Relaxed surfaces of AgZn2AlS4 (I-42m)

Miller indices refer to the conventional cell with roughly a = 5.6 Å, c = 10.7 Å. A slab's termination, or an adsorbate's site, needn't be the most stable one. Unless it was free, the lattice is the bulk crystal's, which may come from another functional.

A (101) slab (6 Ag, 6 Al, 24 S and 12 Zn atoms), relaxed in r2SCAN+rVV10 with the first 22 atoms held:
48
Lattice="6.5732 0 0 -1.9434 10.0148 0 0 0 29.0751" pbc="T T F"
S 1.097 3.926 11.398
S 3.412 8.934 11.398
Ag 4.258 1.07 12.092
Ag 0 6.078 12.092
S 1.909 0.512 12.785
S 4.224 5.52 12.785
Zn 0.972 2.59 13.315
Zn 3.287 7.597 13.315
S 5.355 2.207 14.045
S 1.097 7.215 14.045
Al 4.258 4.109 14.538
Al 0 9.116 14.538
S 2.099 3.713 15.03
S 4.414 8.72 15.03
Zn 5.23 0.621 15.76
Zn 0.972 5.628 15.76
S 5.355 4.997 16.29
S 1.097 10.004 16.29
Ag 1.943 2.14 16.983
Ag 4.258 7.148 16.983
S 6.167 1.582 17.677
S 1.909 6.59 17.677
S 0.15 4.538 7.839
S 2.107 9.294 7.763
Ag 6.259 0.026 7.918
Zn 3.508 1.133 8.92
Zn -0.952 6.112 8.928
S 3.348 6.055 9.034
S 1.233 1.21 9.205
Al 0.096 3.186 9.521
Al 2.354 7.974 9.6
S 4.517 2.702 10.159
S 0.162 7.702 10.165
Zn 3.236 4.608 10.833
Zn -0.994 9.575 10.901
Zn 5.339 3.663 18.237
Zn 0.961 8.65 18.185
S 3.081 3.365 18.859
S -1.241 8.355 18.96
Al 6.198 0.305 19.546
Al 1.909 5.202 19.485
S 2.014 9.954 19.867
S -0.193 4.664 20.048
Zn 4.968 6.429 20.113
Zn 2.418 1.658 20.178
Ag 2.242 8.002 21.124
S 0.582 1.211 21.274
S 3.105 5.845 21.288

A (101) slab (6 Ag, 6 Al, 24 S and 12 Zn atoms), relaxed in r2SCAN+rVV10:
48
Lattice="5.5166 0 0 0 11.933 0 0 0 29.0751" pbc="T T F"
S 4.154 4.27 7.819
S 1.645 9.892 7.774
Ag 0.048 11.58 7.967
Zn 2.974 2.821 8.926
Zn 0.349 8.396 8.938
S 1.39 6.408 9.028
S 3.856 0.648 9.205
Al 5.422 4.781 9.52
Al 2.699 10.661 9.6
S 3.983 8.861 10.139
S 1.099 2.916 10.156
Zn 2.734 6.935 10.828
Zn 5.471 1.035 10.92
S 4.28 5.329 11.417
S 1.456 11.253 11.403
Ag 2.722 3.451 11.998
Ag 5.48 9.336 12.1
S 4.196 1.538 12.804
S 1.496 7.471 12.764
Zn 0.002 5.763 13.328
Zn 2.729 11.727 13.318
S 1.275 3.927 14.028
S 3.997 9.904 14.046
Al 5.5 2.155 14.546
Al 2.742 8.093 14.53
S 1.238 0.344 15.029
S 4.033 6.322 15.048
Zn 2.76 4.485 15.747
Zn 5.487 10.455 15.757
S 4.255 2.777 16.311
S 1.438 8.711 16.271
Ag 2.722 0.913 16.975
Ag 5.481 6.798 17.077
S 1.521 4.92 17.658
S 4.215 10.929 17.672
Zn 5.492 3.314 18.247
Zn 2.713 9.214 18.156
S 1.225 1.388 18.936
S 3.857 7.333 18.919
Al 5.458 11.52 19.475
Al 2.663 5.467 19.555
S 1.097 9.601 19.87
S 4.148 3.84 20.047
Zn 3.107 1.852 20.137
Zn 0.216 7.428 20.149
Ag 2.806 10.601 21.108
S 4.404 0.357 21.301
S 1.395 5.979 21.256

A (110) slab (3 Ag, 3 Al, 12 S and 6 Zn atoms), relaxed in r2SCAN+rVV10 with the first 8 atoms held:
24
Lattice="6.5732 0 0 -1.9434 6.2794 0 0 0 24.3121" pbc="T T F"
Al 0 0 11.101
S 2.159 0.632 11.101
Ag 2.315 3.14 11.101
S 4.664 4.03 11.101
S 5.476 0.809 12.891
Zn 3.287 0 13.051
Zn -0.972 3.14 13.051
S 1.218 3.948 13.211
S 2.436 0.815 7.093
S 4.572 3.712 7.093
Ag -1.675 6.081 7.623
Al 2.66 2.885 7.675
S 1.21 3.954 8.95
Zn 3.258 0.017 9.099
Zn 5.577 3.162 9.099
S 5.437 0.838 9.353
S 2.25 0.872 14.956
Al 2.321 3.135 15.03
S 4.462 3.872 14.956
Ag 6.341 0.171 15.255
Zn -0.758 2.833 16.5
Zn 1.7 6.166 16.5
S 1.282 3.902 16.869
S 5.39 0.873 17.462

A (102) slab (6 Ag, 6 Al, 24 S and 12 Zn atoms), relaxed in r2SCAN+rVV10:
48
Lattice="5.5166 0 0 0 15.2871 0 0 0 24.1608" pbc="T T F"
S 0.989 5.757 6.797
S 1.612 2.083 7.034
S 1.477 13.136 7.309
S 1.345 9.395 7.381
Ag 0.387 0.077 7.662
Zn 0.317 3.743 7.7
Al 0.293 7.516 7.832
Zn 0.299 11.369 7.962
Ag 2.47 5.639 8.831
Zn 2.646 1.789 9.029
S 4.128 3.69 9.242
S 3.946 11.394 9.218
Al 2.683 13.312 9.159
S 4.153 7.559 9.29
Zn 2.745 9.433 9.261
S 3.984 15.15 9.26
S 1.208 1.816 10.961
Al 5.432 3.651 11.08
S 1.228 5.512 11.106
S 1.468 13.344 11.084
Zn 5.45 15.127 11.093
S 1.433 9.249 11.198
Ag 5.505 11.329 11.222
Zn 5.455 7.454 11.271
Ag 2.746 1.648 12.939
Zn 2.697 5.523 12.89
S 4.191 3.728 12.963
S 3.986 7.465 13.054
Al 2.674 9.326 13.081
Zn 2.692 13.137 13.068
S 4.226 14.92 13.077
S 3.966 11.161 13.2
S 1.188 1.582 14.942
Zn 5.503 3.544 14.9
S 1.395 5.418 14.871
S 1.37 9.287 14.919
S 1.226 13.114 14.901
Al 5.441 14.952 15.001
Zn 5.404 11.187 15.132
Ag 5.228 7.338 15.329
Zn 3.058 1.608 16.199
Al 3.051 5.461 16.329
Zn 3.075 9.234 16.46
Ag 3.145 12.9 16.499
S 4.103 3.582 16.779
S 4.235 15.128 16.852
S 4.371 10.894 17.127
S 3.747 7.22 17.364

A (001) slab (3 Ag, 3 Al, 12 S and 6 Zn atoms), relaxed in r2SCAN+rVV10:
24
Lattice="5.5166 0 0 0 5.5166 0 0 0 30.2719" pbc="T T F"
S 1.654 1.408 8.404
Zn 0 2.758 8.363
S 3.862 4.108 8.404
Ag 0 0 9.741
Al 2.758 2.758 9.837
S 4.047 1.492 11.203
S 1.469 4.025 11.203
Zn 2.758 0 12.472
Zn 0 2.758 12.506
S 1.273 1.263 13.771
S 4.244 4.253 13.771
Al 0 0 15.136
Ag 2.758 2.758 15.136
S 4.244 1.263 16.501
S 1.273 4.253 16.501
Zn 2.758 0 17.8
Zn 0 2.758 17.766
S 1.469 1.492 19.069
S 4.047 4.025 19.069
Al 2.758 2.758 20.435
Ag 0 0 20.531
S 3.862 1.408 21.867
Zn 0 2.758 21.909
S 1.654 4.108 21.867

A (101) slab (10 Ag, 10 Al, 40 S and 20 Zn atoms), relaxed in r2SCAN+rVV10 with the first 30 atoms held:
80
Lattice="6.5732 0 0 -1.9434 10.0148 0 0 0 38.8585" pbc="T T F"
S 2.099 3.713 15.03
S 4.414 8.72 15.03
Zn 5.23 0.621 15.76
Zn 0.972 5.628 15.76
S 5.355 4.997 16.29
S 1.097 10.004 16.29
Ag 1.943 2.14 16.983
Ag 4.258 7.148 16.983
S 6.167 1.582 17.677
S 1.909 6.59 17.677
Zn 5.23 3.66 18.206
Zn 0.972 8.667 18.206
S 3.04 3.277 18.937
S -1.218 8.285 18.937
Al 6.202 0.172 19.429
Al 1.943 5.179 19.429
S -0.216 4.783 19.922
S 2.099 9.79 19.922
Zn 2.915 1.691 20.652
Zn 5.23 6.699 20.652
S 0.725 1.059 21.182
S 3.04 6.067 21.182
Ag -0.371 3.211 21.875
Ag 1.943 8.218 21.875
S 3.852 2.653 22.568
S -0.406 7.66 22.568
Zn 2.915 4.73 23.098
Zn -1.343 9.737 23.098
S 0.725 4.348 23.828
S 3.04 9.355 23.828
S 2.109 9.321 7.738
Ag 6.254 0.069 7.935
S 0.166 4.549 7.874
Zn 3.506 1.139 8.931
Zn -0.985 6.115 8.92
S 3.318 6.038 9.005
S 1.232 1.227 9.242
Al 2.324 7.962 9.549
Al 0.118 3.213 9.57
S 4.52 2.729 10.146
S 0.13 7.729 10.124
Zn 3.232 4.621 10.83
Zn -1.023 9.586 10.93
S 3.37 8.902 11.354
S 1.114 3.94 11.465
Ag 4.266 1.084 12.03
Ag 0.006 6.118 12.041
S 1.924 0.522 12.8
S 4.235 5.53 12.765
Zn 0.961 2.583 13.338
Zn 3.287 7.596 13.306
S 5.339 2.194 14.034
S 1.098 7.207 14.039
Al 4.258 4.115 14.523
Al 0.004 9.108 14.542
Al 3.874 1.236 24.317
Al -0.363 6.257 24.335
S 1.722 0.812 24.834
S 4.042 5.865 24.807
Zn 0.594 2.741 25.522
Zn 2.92 7.779 25.551
S 4.974 2.139 26.06
S 0.735 7.155 26.094
Ag 3.894 4.302 26.77
Ag -0.348 9.304 26.862
S 1.551 3.692 27.413
S 3.839 8.738 27.485
Zn 4.854 0.795 27.963
Zn 0.734 5.776 28.008
S 5.041 5.51 28.638
S 2.675 0.49 28.794
Al 1.577 2.459 29.316
Al 3.854 7.337 29.279
S 5.914 2.089 29.647
S 1.755 6.784 29.829
Zn 0.344 8.551 29.897
Zn 4.374 3.805 29.954
Ag 6.147 0.136 30.904
S 2.526 3.384 31.038
S -1.522 7.987 31.079

A (110) slab (5 Ag, 5 Al, 20 S and 10 Zn atoms), relaxed in r2SCAN+rVV10 with the first 16 atoms held:
40
Lattice="6.5732 0 0 -1.9434 6.2794 0 0 0 32.1138" pbc="T T F"
S 5.476 0.809 12.891
Zn 3.287 0 13.051
Zn -0.972 3.14 13.051
S 1.218 3.948 13.211
Ag 0 0 15.002
S 2.349 0.89 15.002
Al 2.315 3.14 15.002
S 4.474 3.772 15.002
S 1.218 3.948 16.792
Zn 3.287 0 16.952
Zn -0.972 3.14 16.952
S 5.476 0.809 17.112
Al 0 0 18.902
S 2.159 0.632 18.902
Ag 2.315 3.14 18.902
S 4.664 4.03 18.902
S 2.446 0.807 7.085
S 4.582 3.705 7.085
Ag -1.667 6.076 7.615
Al 2.671 2.877 7.665
S 1.218 3.948 8.936
Zn 3.271 0.01 9.089
Zn 5.587 3.152 9.089
S 5.448 0.83 9.349
S 2.168 0.621 11.091
Ag 2.315 3.14 11.085
S 4.677 4.024 11.091
Al -1.941 6.278 11.109
S 5.503 0.789 20.741
Zn -0.954 3.136 20.825
Zn 1.352 6.264 20.825
S 1.242 3.931 21.032
S 2.28 0.853 22.754
Al 2.348 3.115 22.844
S 4.489 3.849 22.754
Ag 6.395 0.132 23.11
Zn -0.732 2.811 24.299
Zn 1.728 6.147 24.299
S 1.306 3.884 24.68
S 5.4 0.865 25.282

A (102) slab (9 Ag, 9 Al, 36 S and 18 Zn atoms), relaxed in r2SCAN+rVV10 with the first 24 atoms held:
72
Lattice="5.5166 0 0 0 15.2871 0 0 0 29.8884" pbc="T T F"
S 4.024 7.458 12.928
Ag 2.758 1.671 13.035
S 4.251 3.692 12.986
Zn 2.758 5.493 13.035
Al 2.758 9.315 13.035
Zn 2.758 13.137 13.035
S 4.024 11.172 13.142
S 4.251 14.938 13.084
S 1.266 13.111 14.837
Zn 0 3.502 14.944
Ag 0 7.324 14.944
S 1.492 9.344 14.895
Zn 0 11.146 14.944
Al 0 14.968 14.944
S 1.492 5.304 14.994
S 1.266 1.538 15.052
S 4.024 3.476 16.746
S 4.251 14.997 16.804
Zn 2.758 1.512 16.853
Al 2.758 5.333 16.853
Zn 2.758 9.155 16.853
S 4.251 10.956 16.903
Ag 2.758 12.977 16.853
S 4.024 7.19 16.961
S 1.091 5.745 6.813
S 1.682 2.089 7.063
S 1.53 13.155 7.292
S 1.409 9.404 7.352
Ag 0.437 0.093 7.676
Zn 0.382 3.747 7.728
Al 0.361 7.52 7.79
Zn 0.364 11.377 7.939
Ag 2.509 5.626 8.897
Zn 2.704 1.803 9.066
Al 2.737 13.325 9.141
S 4.217 7.559 9.236
Zn 2.808 9.432 9.237
S 3.997 11.402 9.179
S 4.198 3.695 9.27
S 4.042 15.157 9.271
S 1.273 1.813 10.999
Al 5.497 3.649 11.115
S 1.522 13.354 11.068
Zn 5.502 15.142 11.104
S 1.312 5.493 11.182
Zn 0.025 7.426 11.193
S 1.484 9.258 11.171
Ag 0.053 11.338 11.154
Ag 0.053 3.31 18.734
S 1.484 5.39 18.718
Zn 0.025 7.222 18.696
S 1.312 9.155 18.706
S 1.522 1.294 18.82
Al 5.497 10.999 18.774
Zn 5.502 14.793 18.785
S 1.273 12.835 18.89
S 4.198 10.953 20.618
S 4.042 14.778 20.618
Al 2.737 1.323 20.748
S 3.997 3.246 20.709
Zn 2.808 5.216 20.652
S 4.217 7.09 20.653
Zn 2.704 12.845 20.822
Ag 2.509 9.022 20.991
Zn 0.364 3.271 21.949
Al 0.361 7.128 22.098
Zn 0.382 10.901 22.16
Ag 0.437 14.555 22.213
S 1.409 5.244 22.537
S 1.53 1.493 22.596
S 1.682 12.559 22.826
S 1.091 8.903 23.076

A (101) slab (10 Ag, 10 Al, 40 S and 20 Zn atoms), relaxed in r2SCAN+rVV10 with the first 30 atoms held:
80
Lattice="5.5166 0 0 0 11.933 0 0 0 38.8585" pbc="T T F"
S 1.266 0.347 15.03
S 4.024 6.314 15.03
Zn 2.758 4.487 15.76
Zn 0 10.453 15.76
S 4.251 2.764 16.29
S 1.492 8.731 16.29
Ag 2.758 0.866 16.983
Ag 0 6.832 16.983
S 1.492 4.934 17.677
S 4.251 10.9 17.677
Zn 0 3.212 18.206
Zn 2.758 9.178 18.206
S 1.266 1.384 18.937
S 4.024 7.351 18.937
Al 2.758 5.557 19.429
Al 0 11.524 19.429
S 4.024 3.764 19.922
S 1.266 9.73 19.922
Zn 2.758 1.936 20.652
Zn 0 7.903 20.652
S 4.251 0.214 21.182
S 1.492 6.18 21.182
Ag 0 4.282 21.875
Ag 2.758 10.249 21.875
S 1.492 2.384 22.568
S 4.251 8.35 22.568
Zn 0 0.661 23.098
Zn 2.758 6.628 23.098
S 4.024 4.801 23.828
S 1.266 10.767 23.828
S 4.158 4.261 7.821
S 1.646 9.889 7.77
Ag 0.051 11.58 7.95
Zn 2.976 2.815 8.93
Zn 0.353 8.389 8.934
S 1.394 6.403 9.028
S 3.864 0.644 9.196
Al 5.425 4.777 9.521
Al 2.705 10.659 9.592
S 3.983 8.854 10.127
S 1.106 2.916 10.166
Zn 2.733 6.932 10.832
Zn 5.48 1.028 10.912
S 4.285 5.329 11.417
S 1.473 11.255 11.399
Ag 2.731 3.451 12.011
Ag 5.486 9.343 12.07
S 4.209 1.534 12.796
S 1.5 7.482 12.767
Zn 0.013 5.764 13.323
Zn 2.749 11.719 13.319
S 1.282 3.93 14.037
S 4.029 9.903 14.04
Al 5.516 2.146 14.533
Al 2.757 8.106 14.528
Al 2.758 3.002 24.325
Al 5.515 8.975 24.33
S 4.04 1.218 24.822
S 1.27 7.178 24.818
Zn 5.507 5.362 25.54
Zn 2.771 11.316 25.535
S 1.451 3.614 26.063
S 4.258 9.599 26.091
Ag 5.489 1.697 26.848
Ag 2.728 7.738 26.789
S 1.526 11.752 27.442
S 4.231 5.826 27.459
Zn 2.722 4.12 27.946
Zn 5.491 10.149 28.026
S 3.864 2.232 28.692
S 1.225 8.227 28.732
Al 2.667 0.371 29.338
Al 5.463 6.422 29.266
S 1.106 4.504 29.662
S 4.153 10.678 29.831
Zn 0.218 2.333 29.928
Zn 3.111 8.692 29.924
Ag 2.81 5.501 30.909
S 1.4 0.887 31.038
S 4.405 7.192 31.089
